Relaxed crystal structures

Li2Mg2TeO6 (C2/m), relaxed in r2SCAN:
{"group": "C2/m", "cell": {"a": 5.275, "b": 8.905, "c": 5.182, "beta": 109.63}, "sites": [["Li", "4g", 0, 0.1712, 0], ["Mg", "4h", 0, 0.3366, 0.5], ["Te", "2c", 0, 0, 0.5], ["O", "4i", 0.2327, 0, 0.2841], ["O", "8j", 0.2186, 0.16, 0.7194]]}

LiCdInO3 (C2/m), relaxed in r2SCAN:
{"group": "C2/m", "cell": {"a": 5.621, "b": 9.658, "c": 5.585, "beta": 111.03}, "sites": [["Li", "4g", 0, 0.1748, 0], ["In", "4h", 0, 0.3317, 0.5], ["Cd", "2c", 0, 0, 0.5], ["Cd", "2b", 0, 0.5, 0], ["O", "4i", 0.266, 0, 0.2632], ["O", "8j", 0.2627, 0.1773, 0.7382]]}

LiTlCdO3 (C2/m), relaxed in r2SCAN:
{"group": "C2/m", "cell": {"a": 5.709, "b": 9.895, "c": 5.621, "beta": 110.25}, "sites": [["Li", "4g", 0, 0.1722, 0], ["Tl", "4h", 0, 0.3316, 0.5], ["Cd", "2c", 0, 0, 0.5], ["Cd", "2b", 0, 0.5, 0], ["O", "4i", 0.2551, 0, 0.2533], ["O", "8j", 0.2558, 0.1708, 0.7492]]}

LiTlHgO3 (C2/m), relaxed in r2SCAN:
{"group": "C2/m", "cell": {"a": 5.671, "b": 10.42, "c": 5.58, "beta": 104.46}, "sites": [["Li", "4g", 0, 0.1988, 0], ["Tl", "4h", 0, 0.3292, 0.5], ["Hg", "2c", 0, 0, 0.5], ["Hg", "2b", 0, 0.5, 0], ["O", "4i", 0.3, 0, 0.2709], ["O", "8j", 0.2242, 0.1786, 0.7451]]}

LiTlCaO3 (C2/m), relaxed in r2SCAN:
{"group": "C2/m", "cell": {"a": 5.77, "b": 9.88, "c": 5.7, "beta": 110.3}, "sites": [["Li", "4g", 0, 0.1832, 0], ["Tl", "4h", 0, 0.3307, 0.5], ["Ca", "2c", 0, 0, 0.5], ["Ca", "2b", 0, 0.5, 0], ["O", "4i", 0.2596, 0, 0.2604], ["O", "8j", 0.2551, 0.1719, 0.7506]]}
